Relaxed surfaces of HfZnGa2 (I4/mmm)

Miller indices refer to the conventional cell with roughly a = 3.9 Å, c = 16.5 Å. A slab's termination, or an adsorbate's site, needn't be the most stable one. Unless it was free, the lattice is the bulk crystal's, which may come from another functional.

A (114) slab (20 Ga, 10 Hf and 10 Zn atoms), relaxed in PBEsol:
40
Lattice="5.6012 0 0 2.8006 9.9843 0 0 0 24.429" pbc="T T F"
Zn 2.8 6.727 7.332
Ga 4.124 9.096 7.297
Ga 7.076 9.096 7.298
Ga 1.327 4.322 7.61
Ga 4.272 4.322 7.612
Hf 5.599 1.6 7.73
Zn 2.799 2.249 7.65
Hf 5.6 6.787 7.755
Hf 2.799 0.119 9.543
Zn 5.6 0.098 9.938
Ga 4.174 7.689 9.866
Ga 7.026 7.688 9.867
Ga 1.399 2.674 9.983
Ga 4.2 2.673 9.984
Zn 5.601 5.161 9.951
Hf 2.8 5.252 9.979
Zn 5.601 8.629 12.121
Ga 1.423 1.064 12.213
Ga 4.179 1.064 12.216
Ga 4.201 6.056 12.214
Ga 7.001 6.056 12.214
Hf 2.801 8.443 12.152
Zn 2.801 3.484 12.308
Hf 5.601 3.67 12.277
Hf 5.601 6.861 14.45
Ga 4.201 9.44 14.445
Ga 7.002 9.439 14.446
Zn 5.603 2.03 14.491
Zn 2.801 6.952 14.478
Ga 1.376 4.425 14.562
Ga 4.228 4.424 14.563
Hf 2.802 2.009 14.886
Hf 5.603 0.528 16.699
Hf 2.802 5.325 16.674
Ga 4.13 7.791 16.817
Ga 7.075 7.791 16.819
Zn 5.603 9.864 16.779
Ga 1.326 3.017 17.131
Ga 4.278 3.017 17.132
Zn 5.602 5.386 17.097

A (101) slab (24 Ga, 12 Hf and 12 Zn atoms), relaxed in PBEsol with the first 18 atoms held:
48
Lattice="7.9213 0 0 -1.9803 8.4991 0 0 0 26.5549" pbc="T T F"
Zn 0 5.095 11.352
Zn 3.961 5.095 11.352
Ga 1.98 7.115 11.835
Ga 5.941 7.115 11.835
Zn 1.98 0.635 12.319
Zn 5.941 0.635 12.319
Ga 0 2.635 12.798
Ga 3.961 2.635 12.798
Hf 1.98 4.779 13.312
Hf 5.941 4.779 13.312
Ga 0 6.653 13.761
Ga 3.961 6.653 13.761
Hf 0 0.029 14.21
Hf 3.961 0.029 14.21
Ga 1.98 2.173 14.724
Ga 5.941 2.173 14.724
Zn 0 4.173 15.203
Zn 3.961 4.173 15.203
Zn 0.015 6.026 7.625
Ga 1.593 8.019 7.946
Ga -1.621 7.958 7.954
Zn 1.972 1.589 8.42
Zn 5.951 2.288 8.665
Ga 0.168 3.64 8.857
Ga 3.821 3.596 8.963
Hf 5.856 5.583 9.424
Hf 2.067 5.7 9.448
Ga 3.994 7.674 9.468
Ga -0.022 7.525 10.068
Hf -0.037 0.995 10.299
Hf 4.006 0.958 10.299
Ga 1.992 3.073 10.887
Ga 5.929 3.122 11.062
Ga 1.98 6.17 15.747
Ga 5.942 6.173 15.735
Zn 0.005 8.127 16.141
Zn 3.957 8.156 16.145
Ga 3.956 1.659 16.474
Ga 0.004 1.776 16.658
Hf 1.993 3.853 17.21
Hf 5.933 3.869 17.215
Ga 0.008 5.742 17.78
Ga 3.96 5.736 17.856
Hf 1.982 7.701 18.04
Hf 5.94 7.701 18.009
Ga 1.967 1.187 18.424
Ga 5.962 1.186 18.43
Zn 3.969 2.66 18.846

A (001) slab (8 Ga, 4 Hf and 4 Zn atoms), relaxed in PBEsol with the first 8 atoms held:
16
Lattice="3.9606 0 0 0 3.9606 0 0 0 29.4742" pbc="T T F"
Hf 1.98 1.98 11.504
Zn 0 0 11.653
Ga 1.98 0 13.709
Ga 0 1.98 13.709
Zn 1.98 1.98 15.765
Hf 0 0 15.914
Ga 1.98 0 17.842
Ga 0 1.98 17.842
Zn 0 0 7.559
Hf 1.98 1.98 7.634
Ga 1.98 0 9.545
Ga 0 1.98 9.545
Hf 0 0 19.8
Zn 1.98 1.98 19.823
Ga 1.98 0 21.904
Ga 0 1.98 21.904

A (116) slab (48 Ga, 24 Hf and 24 Zn atoms), relaxed in PBEsol:
96
Lattice="5.6012 0 0 0 23.5714 0 0 0 26.7841" pbc="T T F"
Ga 1.463 4.404 7.571
Ga 4.138 4.404 7.571
Zn 2.801 6.747 7.714
Zn 2.801 18.383 7.984
Hf 0 6.593 8.128
Ga 1.447 8.981 8.195
Ga 4.155 8.981 8.195
Hf 0 18.258 8.204
Ga 1.442 20.647 8.263
Ga 4.159 20.647 8.263
Zn 0 23.364 8.947
Zn 0 11.671 8.988
Hf 2.801 11.242 9.093
Hf 2.801 22.935 9.143
Ga 1.452 1.866 9.514
Ga 4.149 1.866 9.514
Ga 1.462 13.752 9.521
Ga 4.139 13.752 9.521
Zn 0 15.94 9.714
Zn 0 4.282 9.873
Hf 2.801 4.39 10.048
Hf 2.801 16.27 9.963
Ga 1.43 6.86 10.396
Ga 4.172 6.86 10.396
Ga 1.42 18.656 10.44
Ga 4.181 18.656 10.44
Hf 0 9.272 10.659
Hf 0 21.06 10.71
Zn 2.801 9.241 10.91
Zn 2.801 20.987 10.994
Ga 1.386 11.716 11.507
Ga 4.215 11.716 11.507
Ga 1.39 23.459 11.554
Ga 4.211 23.459 11.554
Zn 2.801 14.189 11.941
Zn 2.801 2.326 11.959
Hf 0 2.429 12.023
Hf 0 14.19 12.073
Ga 1.385 16.577 12.341
Ga 4.217 16.577 12.341
Ga 1.38 4.81 12.376
Ga 4.221 4.81 12.376
Hf 2.801 7.156 12.752
Zn 0 7.331 12.827
Hf 2.801 18.914 12.82
Zn 0 19.133 12.848
Ga 1.399 9.696 13.353
Ga 4.202 9.696 13.353
Ga 1.399 21.475 13.431
Ga 4.202 21.475 13.431
Zn 0 12.038 13.936
Zn 0 0.269 13.957
Hf 2.801 0.443 14.032
Hf 2.801 12.257 13.964
Ga 1.38 2.789 14.408
Ga 4.221 2.789 14.408
Ga 1.385 14.594 14.443
Ga 4.217 14.594 14.443
Hf 0 16.981 14.711
Hf 0 5.171 14.761
Zn 2.801 5.274 14.825
Zn 2.801 16.982 14.843
Ga 1.39 7.712 15.23
Ga 4.211 7.712 15.23
Ga 1.386 19.455 15.277
Ga 4.215 19.455 15.277
Zn 2.801 10.184 15.79
Zn 2.801 21.93 15.874
Hf 0 10.111 16.075
Hf 0 21.899 16.125
Ga 1.42 12.515 16.344
Ga 4.181 12.515 16.344
Ga 1.43 0.74 16.388
Ga 4.172 0.74 16.388
Hf 2.801 3.21 16.736
Hf 2.801 14.901 16.821
Zn 0 3.318 16.911
Zn 0 15.231 17.071
Ga 1.452 5.734 17.27
Ga 4.149 5.734 17.27
Ga 1.462 17.419 17.263
Ga 4.139 17.419 17.263
Hf 2.801 8.236 17.641
Hf 2.801 19.929 17.691
Zn 0 7.807 17.837
Zn 0 19.5 17.796
Ga 1.442 10.524 18.521
Ga 4.159 10.524 18.521
Hf 0 12.913 18.58
Ga 1.447 22.189 18.589
Ga 4.155 22.189 18.589
Hf 0 1.006 18.657
Zn 2.801 12.788 18.8
Zn 2.801 0.852 19.071
Ga 1.463 3.196 19.213
Ga 4.138 3.196 19.213
